Relaxed structures: C2/m CuAl(11-2) on R-3m RbLaS2(10-14)

3 cells of CuAl(11-2) on 4 of RbLaS2(10-14), with [132] along [1-210]; the film is strained by +0.6% and −3.9% in the plane and +1.5% along its normal. The learned potential PET-MAD placed the film on the substrate, for up to three pairs of terminations. DFT then relaxed up to 6 Å on each side of the interface, with the rest of the substrate held and the rest of the film rigid, and the same atoms of each slab alone.

The interface (75 Al, 75 Cu, 24 La, 24 Rb and 48 S atoms), relaxed in r2SCAN+rVV10:
246
Lattice="8.5906 0 0 0 18.1614 0 0 0 43.2" pbc="T T F"
S 0.002 1.538 6.638
S 4.297 1.538 6.638
S 0.002 10.619 6.638
S 4.297 10.619 6.638
Rb 2.152 7.984 6.654
Rb 6.447 7.984 6.654
Rb 2.152 17.065 6.654
Rb 6.447 17.065 6.654
La 2.146 3.347 6.936
La 6.442 3.347 6.936
La 2.146 12.428 6.936
La 6.442 12.428 6.936
S 0.001 5.352 6.984
S 4.296 5.352 6.984
S 0.001 14.433 6.984
S 4.296 14.433 6.984
S 2.147 3.536 9.726
S 6.442 3.536 9.726
S 2.147 12.617 9.726
S 6.442 12.617 9.726
Rb 0.001 0.945 9.886
Rb 4.296 0.945 9.886
La 4.293 5.535 9.854
La 8.589 5.535 9.854
Rb 0.001 10.025 9.886
Rb 4.296 10.025 9.886
La 4.293 14.615 9.854
La 8.589 14.615 9.854
S 2.145 7.466 10.058
S 6.44 7.466 10.058
S 2.145 16.547 10.058
S 6.44 16.547 10.058
S 0 5.57 12.777
S 4.295 5.57 12.777
S 0 14.65 12.777
S 4.295 14.65 12.777
Rb 2.148 2.986 12.982
Rb 6.443 2.986 12.982
La 2.148 7.526 12.982
La 6.443 7.526 12.982
Rb 2.148 12.066 12.982
Rb 6.443 12.066 12.982
La 2.148 16.607 12.982
La 6.443 16.607 12.982
S 0 0.402 13.186
S 4.295 0.402 13.186
S 0 9.482 13.186
S 4.295 9.482 13.186
S 2.148 7.601 15.893
S 6.443 7.601 15.893
S 2.148 16.682 15.893
S 6.443 16.682 15.893
La 0 0.477 16.097
La 4.295 0.477 16.097
Rb 0 5.017 16.097
Rb 4.295 5.017 16.097
La 0 9.558 16.097
La 4.295 9.558 16.097
Rb 0 14.098 16.097
Rb 4.295 14.098 16.097
S 2.148 2.433 16.302
S 6.443 2.433 16.302
S 2.148 11.514 16.302
S 6.443 11.514 16.302
S 0.013 0.585 18.968
S 4.265 0.58 18.997
S 0.013 9.634 19.028
S 4.304 9.622 19.004
Rb 6.458 16.15 19.079
La 2.131 2.559 19.204
La 6.439 2.556 19.209
Rb 6.441 7.023 19.224
La 2.174 11.577 19.213
La 6.446 11.588 19.194
Rb 2.133 16.151 19.157
Rb 2.145 7.018 19.278
S 0.037 13.505 19.344
S 4.284 13.547 19.325
S 4.274 4.465 19.539
S 8.586 4.487 19.575
S 6.435 2.5 22.02
S 6.391 11.756 22.098
S 2.094 2.555 22.159
S 2.308 11.707 22.227
La 8.525 13.688 22.218
La 4.405 13.839 22.186
S 6.506 15.645 22.225
Rb 8.571 18.115 22.153
Rb 4.269 9.1 22.286
Rb 4.352 18.133 22.264
Rb 8.512 9.22 22.351
S 2.091 15.605 22.415
La 4.35 4.358 22.514
S 2.172 6.318 22.529
S 6.335 6.507 22.466
La 8.453 4.455 22.603
Al 1.999 2.52 24.53
Al 2.667 12.096 24.61
Al 1.935 14.82 24.635
Al 2.706 6.136 24.813
Al 6.453 6.696 24.805
Cu 0.315 6.72 24.922
Cu 0.427 12.921 25.012
Cu 0.487 0.72 25.062
Al 6.552 12.68 25.088
Cu 4.268 13.969 25.24
Al 6.69 0.509 25.308
Cu 4.436 1.954 25.298
Al 2.75 0.123 25.396
Cu 4.288 8.072 25.369
Al 1.777 8.511 25.43
Cu 7.994 2.725 25.549
Al 5.727 15.986 25.534
Al 5.904 3.973 25.623
Cu 7.897 8.777 25.634
Cu 7.903 14.867 25.589
Al 5.821 10.04 25.66
Cu 3.26 4.003 25.964
Al 0.731 4.674 26.002
Cu 3.255 10.165 26.098
Al 0.605 10.848 26.077
Al 0.64 16.805 26.121
Cu 3.283 16.033 26.205
Cu 4.688 5.939 26.474
Cu 4.686 12.003 26.592
Cu 4.765 18.012 26.652
Cu 6.055 7.882 27.182
Cu 6.011 13.975 27.229
Cu 6.061 1.876 27.271
Al 0.021 1.127 27.436
Al 0.025 7.161 27.363
Al 8.532 13.225 27.422
Al 3.582 1.873 27.647
Al 3.572 7.89 27.693
Al 3.563 13.945 27.667
Cu 1.459 3.14 27.784
Cu 1.443 9.225 27.83
Cu 1.418 15.217 27.811
Al 7.524 3.602 27.892
Al 7.474 9.628 27.947
Al 7.473 15.691 27.911
Cu 4.977 3.997 28.054
Cu 4.956 10.021 28.108
Al 2.849 5.247 28.154
Al 2.849 11.328 28.24
Cu 4.981 16.084 28.161
Al 2.83 17.347 28.239
Al 6.382 6.001 28.626
Al 6.349 12.053 28.643
Cu 0.371 5.248 28.714
Cu 0.351 11.29 28.734
Cu 0.353 17.329 28.747
Al 6.397 18.125 28.665
Cu 1.794 1.147 29.263
Cu 1.788 7.191 29.257
Cu 1.777 13.253 29.264
Al 5.696 2.362 29.8
Cu 3.169 3.115 29.777
Al 5.694 8.396 29.81
Cu 3.171 9.159 29.799
Al 5.688 14.449 29.818
Cu 3.162 15.214 29.792
Al 0.662 3.094 30.229
Al 0.662 9.148 30.229
Al 0.662 15.201 30.229
Cu 7.129 4.399 30.366
Cu 7.129 10.453 30.366
Cu 7.129 16.507 30.366
Al 4.602 4.807 30.526
Al 4.602 10.86 30.526
Al 4.602 16.914 30.526
Cu 2.073 5.216 30.686
Cu 2.073 11.27 30.686
Cu 2.073 17.323 30.686
Al 8.54 0.468 30.822
Al 8.54 6.522 30.822
Al 8.54 12.576 30.822
Al 3.481 1.206 31.224
Al 3.481 7.26 31.224
Al 3.481 13.314 31.224
Cu 6.024 0.454 31.255
Cu 6.024 6.508 31.255
Cu 6.024 12.562 31.255
Cu 7.427 2.416 31.777
Cu 7.427 8.47 31.777
Cu 7.427 14.523 31.777
Cu 0.251 4.384 32.304
Cu 0.251 10.438 32.304
Cu 0.251 16.492 32.304
Al 2.793 3.606 32.384
Al 2.793 9.659 32.384
Al 2.793 15.713 32.384
Al 6.337 4.355 32.792
Al 6.337 10.409 32.792
Al 6.337 16.462 32.792
Cu 4.192 5.664 32.901
Cu 4.192 11.718 32.901
Cu 4.192 17.771 32.901
Al 1.702 6.045 33.102
Al 1.702 12.099 33.102
Al 1.702 18.153 33.102
Cu 7.756 0.438 33.212
Cu 7.756 6.492 33.212
Cu 7.756 12.546 33.212
Al 5.623 1.746 33.365
Al 5.623 7.8 33.365
Al 5.623 13.854 33.365
Al 0.57 2.461 33.715
Al 0.57 8.515 33.715
Al 0.57 14.568 33.715
Cu 3.118 1.725 33.804
Cu 3.118 7.779 33.804
Cu 3.118 13.832 33.804
Cu 4.456 3.71 34.384
Cu 4.456 9.764 34.384
Cu 4.456 15.818 34.384
Cu 5.909 5.652 34.837
Cu 5.909 11.706 34.837
Cu 5.909 17.76 34.837
Al 8.442 4.871 34.861
Al 8.442 10.925 34.861
Al 8.442 16.979 34.861
Cu 1.257 0.864 35.424
Cu 1.257 6.918 35.424
Cu 1.257 12.971 35.424
Al 3.485 5.743 35.459
Al 3.485 11.796 35.459
Al 3.485 17.85 35.459
Cu 4.91 1.666 35.742
Cu 4.91 7.72 35.742
Cu 4.91 13.774 35.742
Al 7.395 1.107 35.834
Al 7.395 7.16 35.834
Al 7.395 13.214 35.834
Al 2.727 2.855 36.041
Al 6.393 3.553 35.959
Al 2.727 8.909 36.041
Al 6.393 9.607 35.959
Al 2.727 14.963 36.041
Al 6.393 15.661 35.959
Cu 0.223 2.939 36.215
Cu 0.223 8.993 36.215
Cu 0.223 15.047 36.215
Cu 1.574 4.872 36.616
Cu 1.574 10.925 36.616
Cu 1.574 16.979 36.616

The strained slab of C2/m CuAl(11-2) alone (75 Al and 75 Cu atoms), relaxed in r2SCAN+rVV10:
150
Lattice="8.5906 0 0 0 18.1614 0 0 0 25.6" pbc="T T F"
Cu 0.393 0.708 6.904
Cu 0.393 6.761 6.904
Cu 0.393 12.815 6.904
Al 2.751 0.068 7.192
Al 6.56 0.606 7.207
Al 1.818 2.571 7.151
Al 2.751 6.122 7.192
Al 6.56 6.66 7.207
Al 1.818 8.625 7.151
Al 2.751 12.175 7.192
Al 6.56 12.713 7.207
Al 1.818 14.679 7.151
Cu 4.342 1.987 7.349
Cu 4.342 8.04 7.349
Cu 4.342 14.094 7.349
Cu 7.888 2.732 7.616
Cu 7.888 8.786 7.616
Cu 7.888 14.839 7.616
Al 5.803 4 7.704
Al 5.803 10.054 7.704
Al 5.803 16.108 7.704
Al 0.553 4.756 8.116
Al 0.553 10.81 8.116
Al 0.553 16.863 8.116
Cu 3.306 4.02 8.242
Cu 3.306 10.073 8.242
Cu 3.306 16.127 8.242
Cu 4.712 5.974 8.707
Cu 4.712 12.028 8.707
Cu 4.712 18.082 8.707
Cu 6.036 1.898 9.316
Cu 6.036 7.952 9.316
Cu 6.036 14.005 9.316
Al 0.053 1.137 9.366
Al 0.053 7.191 9.366
Al 0.053 13.244 9.366
Al 3.539 1.877 9.704
Al 3.539 7.931 9.704
Al 3.539 13.985 9.704
Cu 1.43 3.18 9.848
Cu 1.43 9.233 9.848
Cu 1.43 15.287 9.848
Al 7.498 3.589 9.999
Al 7.498 9.643 9.999
Al 7.498 15.697 9.999
Cu 4.982 4.014 10.215
Cu 4.982 10.068 10.215
Cu 4.982 16.121 10.215
Al 2.827 5.3 10.295
Al 2.827 11.353 10.295
Al 2.827 17.407 10.295
Al 6.409 6.048 10.703
Al 6.409 12.102 10.703
Al 6.409 18.155 10.703
Cu 0.338 5.283 10.781
Cu 0.338 11.337 10.781
Cu 0.338 17.39 10.781
Cu 1.765 1.185 11.327
Cu 1.765 7.239 11.327
Cu 1.765 13.293 11.327
Cu 3.155 3.146 11.845
Cu 3.155 9.2 11.845
Cu 3.155 15.254 11.845
Al 5.685 2.378 11.887
Al 5.685 8.432 11.887
Al 5.685 14.486 11.887
Al 0.653 3.135 12.296
Al 0.653 9.189 12.296
Al 0.653 15.243 12.296
Cu 7.121 4.44 12.433
Cu 7.121 10.494 12.433
Cu 7.121 16.548 12.433
Al 4.593 4.848 12.593
Al 4.593 10.902 12.593
Al 4.593 16.955 12.593
Cu 2.064 5.257 12.753
Cu 2.064 11.311 12.753
Cu 2.064 17.364 12.753
Al 8.531 0.509 12.89
Al 8.531 6.563 12.89
Al 8.531 12.617 12.89
Cu 6.016 0.495 13.322
Al 3.472 1.247 13.291
Cu 6.016 6.549 13.322
Al 3.472 7.301 13.291
Cu 6.016 12.603 13.322
Al 3.472 13.355 13.291
Cu 7.418 2.457 13.844
Cu 7.418 8.511 13.844
Cu 7.418 14.565 13.844
Cu 0.242 4.425 14.371
Cu 0.242 10.479 14.371
Cu 0.242 16.533 14.371
Al 2.784 3.647 14.451
Al 2.784 9.701 14.451
Al 2.784 15.755 14.451
Al 6.328 4.396 14.859
Al 6.328 10.45 14.859
Al 6.328 16.504 14.859
Cu 4.183 5.705 14.969
Cu 4.183 11.759 14.969
Cu 4.183 17.813 14.969
Al 1.694 0.032 15.169
Al 1.694 6.086 15.169
Al 1.694 12.14 15.169
Cu 7.747 0.479 15.28
Cu 7.747 6.533 15.28
Cu 7.747 12.587 15.28
Al 5.614 1.787 15.432
Al 5.614 7.841 15.432
Al 5.614 13.895 15.432
Al 0.562 2.502 15.782
Al 0.562 8.556 15.782
Al 0.562 14.61 15.782
Cu 3.109 1.766 15.871
Cu 3.109 7.82 15.871
Cu 3.109 13.873 15.871
Cu 4.447 3.752 16.451
Cu 4.447 9.805 16.451
Cu 4.447 15.859 16.451
Al 8.433 4.912 16.928
Cu 5.9 5.694 16.905
Al 8.433 10.966 16.928
Cu 5.9 11.747 16.905
Al 8.433 17.02 16.928
Cu 5.9 17.801 16.905
Cu 1.248 0.905 17.491
Al 3.476 5.784 17.526
Cu 1.248 6.959 17.491
Al 3.476 11.838 17.526
Cu 1.248 13.013 17.491
Al 3.476 17.891 17.526
Cu 4.902 1.707 17.809
Cu 4.902 7.761 17.809
Cu 4.902 13.815 17.809
Al 7.386 1.148 17.902
Al 7.386 7.202 17.902
Al 7.386 13.255 17.902
Al 6.384 3.595 18.027
Al 6.384 9.648 18.027
Al 6.384 15.702 18.027
Al 2.718 2.896 18.108
Al 2.718 8.95 18.108
Al 2.718 15.004 18.108
Cu 0.214 2.98 18.282
Cu 0.214 9.034 18.282
Cu 0.214 15.088 18.282
Cu 1.565 4.913 18.683
Cu 1.565 10.967 18.683
Cu 1.565 17.02 18.683
